Relaxed structures from a DFT study of an adlayer of acac on Al-terminated RuAl(100)

They can include metastable forms and reference structures, such as a clean host or a free molecule. Learned potentials proposed many of the starting structures, and made any amorphous part.

A slab (Al48C30H42O12Ru36), relaxed in rev-vdW-DF2 with the first 48 atoms held:
168
Lattice="10.7907 0 0 -4.1503 9.9606 0 0 0 30" pbc="T T F"
Al 0 0 6
Al 4.15 0.83 6
Al 8.3 1.66 6
Al 1.66 2.49 6
Al 5.81 3.32 6
Al -0.83 4.15 6
Al 3.32 4.98 6
Al 7.471 5.81 6
Al 0.83 6.64 6
Al 4.98 7.471 6
Al -1.66 8.3 6
Al 2.49 9.131 6
Ru 2.075 0.415 7.496
Ru 6.225 1.245 7.496
Ru -0.415 2.075 7.496
Ru 3.735 2.905 7.496
Ru 7.886 3.735 7.496
Ru 1.245 4.565 7.496
Ru 5.395 5.395 7.496
Ru -1.245 6.225 7.496
Ru 2.905 7.056 7.496
Ru 7.055 7.886 7.496
Ru 0.415 8.716 7.496
Ru 4.565 9.546 7.496
Al 0 0 8.993
Al 4.15 0.83 8.993
Al 8.3 1.66 8.993
Al 1.66 2.49 8.993
Al 5.81 3.32 8.993
Al -0.83 4.15 8.993
Al 3.32 4.98 8.993
Al 7.471 5.81 8.993
Al 0.83 6.64 8.993
Al 4.98 7.471 8.993
Al -1.66 8.3 8.993
Al 2.49 9.131 8.993
Ru 2.075 0.415 10.489
Ru 6.225 1.245 10.489
Ru -0.415 2.075 10.489
Ru 3.735 2.905 10.489
Ru 7.886 3.735 10.489
Ru 1.245 4.565 10.489
Ru 5.395 5.395 10.489
Ru -1.245 6.225 10.489
Ru 2.905 7.056 10.489
Ru 7.055 7.886 10.489
Ru 0.415 8.716 10.489
Ru 4.565 9.546 10.489
Al 0.025 0.015 11.985
Al 4.144 0.82 11.993
Al 8.299 1.649 11.985
Al 1.664 2.502 12.007
Al 5.801 3.328 11.985
Al -0.82 4.149 11.979
Al 3.305 4.979 12
Al 7.479 5.8 11.987
Al 0.858 6.642 11.998
Al 4.967 7.444 11.973
Al -1.664 8.318 11.991
Al 2.47 9.137 11.988
Ru 6.209 1.269 13.523
Ru -0.413 2.09 13.509
Ru 3.743 2.865 13.532
Ru 7.887 3.71 13.489
Ru 5.407 5.396 13.527
Ru -1.211 6.229 13.486
Ru 7.038 7.874 13.478
Ru 0.399 8.72 13.532
Ru 4.572 9.512 13.459
Ru 2.09 0.431 13.584
Ru 1.218 4.581 13.594
Ru 2.907 7.098 13.557
Al 3.321 5.01 14.776
Al 6.616 9.954 14.84
Al 8.317 1.608 14.892
Al 5.873 3.347 14.933
Al -0.891 4.151 14.897
Al 7.511 5.788 14.895
Al 5.006 7.454 14.944
Al -1.72 8.253 14.876
Al 2.507 9.185 14.889
Al 4.165 0.781 14.997
Al 1.608 2.506 14.969
Al 0.834 6.701 14.984
H 3.722 3.249 16.079
O 10.659 0.267 16.694
O 0.745 7.287 16.717
O 5.415 7.625 16.691
O -1.957 7.899 16.73
O 4.435 0.913 16.768
O 5.92 3.646 16.822
O -1.254 4.06 16.771
O 2.71 9.387 16.775
C 8.464 1.233 16.925
O 1.586 2.64 16.871
C 7.824 5.73 16.945
C 3.644 3.637 17.111
H 0.919 4.909 17.234
C 9.838 0.914 17.399
C 7.553 0.181 17.498
H 8.163 2.116 17.504
C 8.61 4.592 17.465
H 6.861 5.715 17.479
C -2.335 6.974 17.486
C 4.927 3.877 17.629
H 2.056 0.479 17.745
C 2.47 3.137 17.684
H 3.683 6.014 17.699
H 3.019 7.618 17.875
C 4.133 0.849 18.046
C 0.806 6.896 17.969
C 5.106 7.558 17.97
H -1.078 9.064 18.061
C 0.936 5.441 18.188
C 3.792 6.949 18.263
C 2.887 0.128 18.368
H 6.812 8.64 18.407
H 5.876 1.85 18.468
H -0.072 2.405 18.471
C -0.472 1.411 18.71
H 1.885 5.264 18.695
H 0.897 8.841 18.732
H 7.783 3.139 18.843
H 0.149 5.035 18.833
C 5.009 1.403 18.948
C 8.402 4.05 18.851
H 5.815 5.357 18.887
C 5.975 8.124 18.873
C 7.526 0.044 18.976
C 5.238 4.425 18.981
C -2.172 7.064 18.977
C 0.862 7.792 19.006
H 0.331 0.79 19.116
C 2.219 3.021 19.162
H -1.43 3.775 19.306
H -1.291 6.482 19.273
H 3.604 6.785 19.327
H 4.341 9.574 19.273
H 2.617 0.134 19.427
H 1.234 3.398 19.445
H -2.052 8.074 19.363
H 2.581 9.366 19.355
H 7.466 1.014 19.487
H 9.526 1.524 19.454
H 2.239 1.974 19.465
H 4.334 4.671 19.541
H 7.882 4.744 19.508
H 7.751 6.618 19.468
H 5.83 3.721 19.584
H 2.974 3.546 19.75
C 5.989 8.253 20.321
C 5.071 1.509 20.39
C 1.115 7.55 20.412
H -0.019 5.7 20.821
O 6.883 8.958 20.827
O 6.052 2.129 20.862
H 1.746 5.522 20.888
H 4.915 6.494 21.031
H 3.624 0.008 21.079
C 0.913 6.211 21.107
H 3.987 8.009 21.149
O 1.533 8.489 21.115
C 4.995 7.572 21.24
C 4.042 0.979 21.361
H 3.212 1.7 21.463
H 0.904 6.398 22.187
H 4.526 0.881 22.339
H 5.336 7.713 22.272

A slab (Al48Ru36), relaxed in rev-vdW-DF2 with the first 48 atoms held:
84
Lattice="10.7907 0 0 -4.1503 9.9606 0 0 0 30" pbc="T T F"
Al 0 0 6
Al 4.15 0.83 6
Al 8.3 1.66 6
Al 1.66 2.49 6
Al 5.81 3.32 6
Al -0.83 4.15 6
Al 3.32 4.98 6
Al 7.471 5.81 6
Al 0.83 6.64 6
Al 4.98 7.471 6
Al -1.66 8.3 6
Al 2.49 9.131 6
Ru 2.075 0.415 7.496
Ru 6.225 1.245 7.496
Ru -0.415 2.075 7.496
Ru 3.735 2.905 7.496
Ru 7.886 3.735 7.496
Ru 1.245 4.565 7.496
Ru 5.395 5.395 7.496
Ru -1.245 6.225 7.496
Ru 2.905 7.056 7.496
Ru 7.055 7.886 7.496
Ru 0.415 8.716 7.496
Ru 4.565 9.546 7.496
Al 0 0 8.993
Al 4.15 0.83 8.993
Al 8.3 1.66 8.993
Al 1.66 2.49 8.993
Al 5.81 3.32 8.993
Al -0.83 4.15 8.993
Al 3.32 4.98 8.993
Al 7.471 5.81 8.993
Al 0.83 6.64 8.993
Al 4.98 7.471 8.993
Al -1.66 8.3 8.993
Al 2.49 9.131 8.993
Ru 2.075 0.415 10.489
Ru 6.225 1.245 10.489
Ru -0.415 2.075 10.489
Ru 3.735 2.905 10.489
Ru 7.886 3.735 10.489
Ru 1.245 4.565 10.489
Ru 5.395 5.395 10.489
Ru -1.245 6.225 10.489
Ru 2.905 7.056 10.489
Ru 7.055 7.886 10.489
Ru 0.415 8.716 10.489
Ru 4.565 9.546 10.489
Al 0 0 11.968
Al 4.15 0.83 11.968
Al 8.301 1.661 11.968
Al 1.66 2.49 11.968
Al 5.811 3.321 11.968
Al -0.831 4.15 11.968
Al 3.321 4.981 11.968
Al 7.47 5.809 11.968
Al 0.83 6.641 11.968
Al 4.98 7.47 11.968
Al -1.66 8.301 11.968
Al 2.49 9.13 11.968
Ru 2.075 0.415 13.533
Ru 6.225 1.244 13.531
Ru -0.415 2.075 13.533
Ru 3.735 2.905 13.53
Ru 7.886 3.736 13.535
Ru 1.245 4.565 13.531
Ru 5.395 5.395 13.534
Ru -1.245 6.226 13.532
Ru 2.905 7.055 13.533
Ru 7.055 7.886 13.531
Ru 0.415 8.715 13.533
Ru 4.565 9.546 13.531
Al 0 -0.001 14.793
Al 4.151 0.831 14.793
Al 8.3 1.659 14.792
Al 1.66 2.491 14.793
Al 5.809 3.319 14.791
Al -0.829 4.151 14.792
Al 3.32 4.979 14.793
Al 7.471 5.812 14.792
Al 0.83 6.64 14.793
Al 4.981 7.471 14.793
Al -1.661 8.3 14.793
Al 2.491 9.131 14.793
